Relaxed structures: Pn-3m Cu2O(110) on C2/c SrSiO3(100)

3 cells of Cu2O(110) on 1 of SrSiO3(100), with [1-11] along [010]; the film is strained by +4.7% and −3.0% in the plane and −1.6% along its normal. The learned potential PET-MAD placed the film on the substrate, for up to three pairs of terminations. DFT then relaxed up to 6 Å on each side of the interface, with the rest of the substrate held and the rest of the film rigid, and the same atoms of each slab alone.

The interface (96 Cu, 120 O, 24 Si and 24 Sr atoms), relaxed in r2SCAN+rVV10:
264
Lattice="7.1194 0 0 0 10.8777 0 0 0 60.48" pbc="T T F"
Sr 5.67 2.992 7.283
O 0.709 1.945 7.491
O 6.206 7.157 7.451
O 6.585 4.634 8.544
Si 6.876 6.24 8.519
Si 0.362 0.789 8.552
O 5.779 0.897 8.642
O 0.664 10.13 8.57
O 1.413 6.303 8.717
Sr 5.413 8.992 8.922
O 4.064 2.702 9.207
Sr 1.811 3.714 9.174
O 3.287 8.087 9.6
Si 4.756 1.405 9.869
Si 2.422 6.818 9.939
O 0.947 1.409 10.003
O 6.258 6.758 10.004
O 4.009 0.137 10.431
O 3.092 5.458 10.487
Sr 1.895 9.872 10.841
Sr 5.306 4.573 10.994
O 5.733 1.956 11.101
O 1.4 7.297 11.194
Si 0.261 1.991 11.401
O 0.652 3.54 11.445
Si 6.873 7.415 11.399
O 6.493 8.963 11.398
O 6.486 6.378 12.549
O 0.564 0.951 12.555
Sr 1.78 5.245 12.818
Sr 5.34 10.683 12.818
O 4.236 4.111 13.127
O 2.884 9.55 13.127
O 4.216 1.493 14.226
O 2.903 6.932 14.226
Si 3.863 3.049 14.254
Si 3.256 8.488 14.254
O 2.208 3.151 14.451
O 4.912 8.59 14.451
Sr 1.718 0.532 14.687
Sr 5.401 5.971 14.687
O 0.46 4.958 15.137
O 6.659 10.397 15.137
Si 1.192 3.652 15.677
O 4.501 3.652 15.677
O 2.618 9.091 15.677
Si 5.928 9.091 15.677
O 0.46 2.345 16.216
O 6.659 7.784 16.216
Sr 5.401 1.332 16.666
Sr 1.718 6.771 16.666
O 2.208 4.153 16.903
O 4.912 9.591 16.903
O 2.903 0.372 17.128
Si 3.863 4.255 17.099
O 4.216 5.81 17.128
Si 3.256 9.694 17.099
O 4.236 3.193 18.227
O 2.884 8.632 18.227
Sr 1.78 2.059 18.535
Sr 5.34 7.498 18.535
O 6.443 0.925 18.844
O 0.676 6.364 18.844
O 0.657 3.746 19.943
O 6.463 9.185 19.943
Si 0.303 5.302 19.972
Si 6.816 10.741 19.972
O 5.767 5.404 20.168
O 1.352 10.843 20.168
Sr 5.278 2.785 20.405
Sr 1.841 8.224 20.405
O 3.1 1.773 20.854
O 4.02 7.211 20.854
Si 2.368 0.466 21.394
O 6.178 0.466 21.394
O 0.942 5.905 21.394
Si 4.751 5.905 21.394
O 4.02 4.599 21.934
O 3.1 10.037 21.934
Sr 1.841 3.586 22.383
Sr 5.278 9.025 22.383
O 1.352 0.967 22.62
O 5.767 6.406 22.62
Si 6.816 1.069 22.816
O 6.463 2.625 22.845
Si 0.303 6.508 22.816
O 0.657 8.064 22.845
O 6.443 0.007 23.944
O 0.676 5.446 23.944
Sr 5.34 4.312 24.253
Sr 1.78 9.751 24.253
O 2.923 3.148 24.497
O 4.173 8.642 24.539
O 4.238 6.049 25.649
O 2.913 0.567 25.716
Si 3.283 2.126 25.664
Si 3.841 7.596 25.687
O 4.928 2.226 25.875
O 2.191 7.639 25.938
Sr 1.712 5.038 26.112
Sr 5.454 10.53 26.18
O 6.646 4.05 26.566
O 0.49 9.467 26.651
O 2.639 2.805 27.032
Si 5.944 2.717 27.122
O 4.497 8.235 27.085
Si 1.207 8.153 27.184
O 6.765 1.424 27.503
O 0.447 6.865 27.743
Sr 5.377 5.802 27.917
Sr 1.732 0.464 28.082
O 4.909 3.263 28.311
O 2.243 8.635 28.41
Si 3.265 3.402 28.464
O 2.913 4.962 28.492
Si 3.904 8.652 28.59
O 4.285 10.195 28.773
O 2.634 2.373 29.48
O 4.34 7.426 29.51
Sr 1.74 6.599 30.05
Cu 4.589 0.109 30.43
Cu 4.606 6.271 31.024
Cu 2.236 1.796 31.125
O 2.6 8.326 31.672
O 0.555 5.137 31.807
O 5.114 1.153 31.853
O 4.152 4.702 31.966
O 6.262 8.478 32.007
Cu 4.61 2.92 32.052
Cu 4.428 8.555 32.054
Cu 2.168 10.05 32.115
Cu 6.904 1.024 32.196
Cu 6.8 6.741 32.231
Cu 2.305 4.661 32.286
O 1.581 0.879 32.536
Cu 7.088 4.142 33.261
Cu 2.168 7.591 33.307
Cu 4.587 0.247 33.385
Cu 4.643 5.651 33.499
Cu 6.858 9.386 33.467
Cu 2.295 2.135 33.69
O 6.591 3.143 34.767
Cu 6.987 1.33 34.922
Cu 4.758 3.177 34.9
Cu 2.297 4.969 34.938
O 1.697 6.712 34.867
O 5.138 6.76 34.897
Cu 6.978 6.756 34.923
Cu 4.559 8.516 34.912
O 4.017 10.283 34.925
O 0.341 10.408 34.904
O 2.923 3.233 35.02
Cu 2.179 10.324 34.98
Cu 4.609 0.368 36.365
Cu 2.236 2.179 36.362
Cu 6.982 3.994 36.365
Cu 4.61 5.805 36.362
Cu 2.236 7.62 36.365
Cu 6.983 9.431 36.362
O 1.694 1.228 37.839
O 5.15 1.323 37.839
Cu 6.981 1.278 37.838
Cu 4.606 3.087 37.841
O 0.404 4.949 37.839
Cu 2.235 4.904 37.838
O 4.067 4.854 37.839
Cu 6.979 6.713 37.841
Cu 4.608 8.53 37.838
O 6.44 8.48 37.839
O 2.777 8.575 37.839
Cu 2.233 10.339 37.841
Cu 4.61 0.366 39.313
Cu 2.236 2.181 39.315
Cu 6.983 3.992 39.313
Cu 4.609 5.806 39.315
Cu 2.236 7.618 39.313
Cu 6.982 9.432 39.315
Cu 6.979 1.274 40.791
O 6.44 3.041 40.789
O 2.777 3.136 40.789
Cu 4.608 3.091 40.788
Cu 2.233 4.9 40.791
O 1.694 6.667 40.789
Cu 6.981 6.717 40.788
O 5.15 6.762 40.789
Cu 4.606 8.526 40.791
Cu 2.235 10.343 40.788
O 4.067 10.293 40.789
O 0.404 10.388 40.789
Cu 4.609 0.368 42.265
Cu 2.236 2.179 42.263
Cu 6.982 3.994 42.265
Cu 4.61 5.805 42.263
Cu 2.236 7.62 42.265
Cu 6.983 9.431 42.263
O 1.694 1.228 43.739
O 5.15 1.323 43.739
Cu 6.981 1.278 43.738
Cu 4.606 3.087 43.741
O 0.404 4.949 43.739
Cu 2.235 4.904 43.738
O 4.067 4.854 43.739
Cu 6.979 6.713 43.741
Cu 4.608 8.53 43.738
O 6.44 8.48 43.739
O 2.777 8.575 43.739
Cu 2.233 10.339 43.741
Cu 4.61 0.366 45.213
Cu 2.236 2.181 45.215
Cu 6.983 3.992 45.213
Cu 4.609 5.806 45.215
Cu 2.236 7.618 45.213
Cu 6.982 9.432 45.215
Cu 6.979 1.274 46.691
O 6.44 3.041 46.689
O 2.777 3.136 46.689
Cu 4.608 3.091 46.688
Cu 2.233 4.9 46.691
O 1.694 6.667 46.689
Cu 6.981 6.717 46.688
O 5.15 6.762 46.689
Cu 4.606 8.526 46.691
Cu 2.235 10.343 46.688
O 4.067 10.293 46.689
O 0.404 10.388 46.689
Cu 4.609 0.368 48.165
Cu 2.236 2.179 48.163
Cu 6.982 3.994 48.165
Cu 4.61 5.805 48.163
Cu 2.236 7.62 48.165
Cu 6.983 9.431 48.163
O 5.166 1.374 49.578
Cu 7.004 1.379 49.62
Cu 4.621 3.141 49.611
O 0.419 5 49.578
Cu 2.257 5.005 49.62
Cu 6.994 6.767 49.611
O 2.792 8.626 49.578
Cu 4.63 8.631 49.62
Cu 2.248 10.393 49.611
O 1.723 1.288 49.677
O 4.096 4.914 49.677
O 6.469 8.54 49.677
Cu 4.538 0.245 50.909
Cu 6.911 3.871 50.909
Cu 2.165 7.497 50.909
Cu 2.221 2.302 51.154
Cu 4.594 5.928 51.154
Cu 6.967 9.554 51.154
Cu 7.009 1.427 52.439
Cu 2.263 5.053 52.439
Cu 4.636 8.678 52.439
Cu 4.53 3.35 52.468
Cu 6.903 6.976 52.468
Cu 2.157 10.602 52.468
O 6.356 3.152 52.557
O 2.736 3.311 52.581
O 1.609 6.778 52.557
O 5.109 6.937 52.581
O 3.982 10.404 52.557
O 0.362 10.563 52.581
Cu 4.742 1.13 53.19
Cu 7.115 4.756 53.19
Cu 2.369 8.382 53.19

The strained slab of Pn-3m Cu2O(110) alone (96 Cu and 48 O atoms), relaxed in r2SCAN+rVV10:
144
Lattice="7.1194 0 0 0 10.8777 0 0 0 35.84" pbc="T T F"
Cu 1.866 2.852 7.124
Cu 5.812 4.992 7.101
Cu 5.493 10.406 7.144
O 4.008 4.836 7.37
Cu 2.238 5.12 7.374
O 2.425 8.361 7.375
O 6.047 8.645 7.429
O 5.159 1.354 7.48
O 0.459 5.301 7.457
Cu 4.363 3.013 7.552
Cu 4.225 8.348 7.576
O 1.691 1.059 7.693
Cu 6.999 1.368 7.723
Cu 7.002 7.085 7.673
Cu 2.091 10.132 7.654
Cu 0.161 4.079 8.904
Cu 4.349 5.865 8.94
Cu 2.086 7.583 8.974
Cu 6.829 9.358 8.996
Cu 4.594 0.619 9.131
Cu 2.298 1.909 9.271
O 6.581 3.105 10.349
Cu 4.735 3.116 10.427
Cu 6.903 6.747 10.432
O 5.06 6.761 10.41
Cu 4.545 8.539 10.445
O 0.354 10.371 10.427
Cu 7.004 1.292 10.465
O 2.894 3.171 10.513
Cu 2.258 4.905 10.497
O 1.624 6.639 10.497
Cu 2.195 10.339 10.468
O 4.035 10.315 10.461
Cu 4.61 0.371 11.913
Cu 2.237 2.183 11.91
Cu 6.983 3.997 11.913
Cu 4.611 5.808 11.91
Cu 2.237 7.623 11.913
Cu 6.984 9.434 11.91
O 1.695 1.232 13.387
O 5.151 1.327 13.387
Cu 6.982 1.282 13.386
Cu 4.607 3.091 13.388
Cu 2.236 4.907 13.386
O 4.068 4.858 13.387
O 0.405 4.953 13.387
Cu 6.98 6.717 13.388
Cu 4.609 8.534 13.386
O 6.441 8.484 13.387
O 2.778 8.579 13.387
Cu 2.234 10.343 13.388
Cu 4.611 0.37 14.86
Cu 2.237 2.184 14.863
Cu 6.984 3.995 14.86
Cu 4.61 5.81 14.863
Cu 2.237 7.621 14.86
Cu 6.983 9.436 14.863
Cu 6.98 1.278 16.338
O 6.441 3.045 16.337
O 2.778 3.14 16.337
Cu 4.609 3.095 16.336
Cu 2.234 4.904 16.338
O 1.695 6.671 16.337
Cu 6.982 6.721 16.336
O 5.151 6.766 16.337
Cu 4.607 8.53 16.338
Cu 2.236 10.346 16.336
O 4.068 10.296 16.337
O 0.405 10.392 16.337
Cu 4.61 0.371 17.813
Cu 2.237 2.183 17.81
Cu 6.983 3.997 17.813
Cu 4.611 5.808 17.81
Cu 2.237 7.623 17.813
Cu 6.984 9.434 17.81
O 1.695 1.232 19.287
O 5.151 1.327 19.287
Cu 6.982 1.282 19.286
Cu 4.607 3.091 19.288
Cu 2.236 4.907 19.286
O 4.068 4.858 19.287
O 0.405 4.953 19.287
Cu 6.98 6.717 19.288
Cu 4.609 8.534 19.286
O 6.441 8.484 19.287
O 2.778 8.579 19.287
Cu 2.234 10.343 19.288
Cu 4.611 0.37 20.76
Cu 2.237 2.184 20.763
Cu 6.984 3.995 20.76
Cu 4.61 5.81 20.763
Cu 2.237 7.621 20.76
Cu 6.983 9.436 20.763
Cu 6.98 1.278 22.239
O 6.441 3.045 22.237
O 2.778 3.14 22.237
Cu 4.609 3.095 22.236
Cu 2.234 4.904 22.239
O 1.695 6.671 22.237
Cu 6.982 6.721 22.236
O 5.151 6.766 22.237
Cu 4.607 8.53 22.239
Cu 2.236 10.346 22.236
O 4.068 10.296 22.237
O 0.405 10.392 22.237
Cu 4.61 0.371 23.713
Cu 2.237 2.183 23.71
Cu 6.983 3.997 23.713
Cu 4.611 5.808 23.71
Cu 2.237 7.623 23.713
Cu 6.984 9.434 23.71
O 5.167 1.377 25.125
O 0.42 5.003 25.125
O 2.793 8.629 25.125
O 1.724 1.292 25.224
Cu 7.005 1.383 25.168
Cu 4.622 3.145 25.159
O 4.097 4.918 25.224
Cu 2.258 5.009 25.168
Cu 6.995 6.771 25.159
O 6.47 8.544 25.224
Cu 4.631 8.635 25.168
Cu 2.249 10.397 25.159
Cu 4.539 0.249 26.457
Cu 6.912 3.874 26.457
Cu 2.166 7.5 26.457
Cu 2.222 2.306 26.702
Cu 4.595 5.931 26.702
Cu 6.968 9.557 26.702
Cu 7.01 1.43 27.987
Cu 4.531 3.354 28.016
Cu 2.264 5.056 27.987
Cu 6.904 6.98 28.016
Cu 4.637 8.682 27.987
Cu 2.158 10.606 28.016
O 6.356 3.156 28.105
O 2.736 3.315 28.129
O 1.61 6.782 28.105
O 5.11 6.941 28.129
O 3.983 10.408 28.105
O 0.363 10.566 28.129
Cu 4.743 1.134 28.738
Cu 7.116 4.76 28.738
Cu 2.37 8.386 28.738
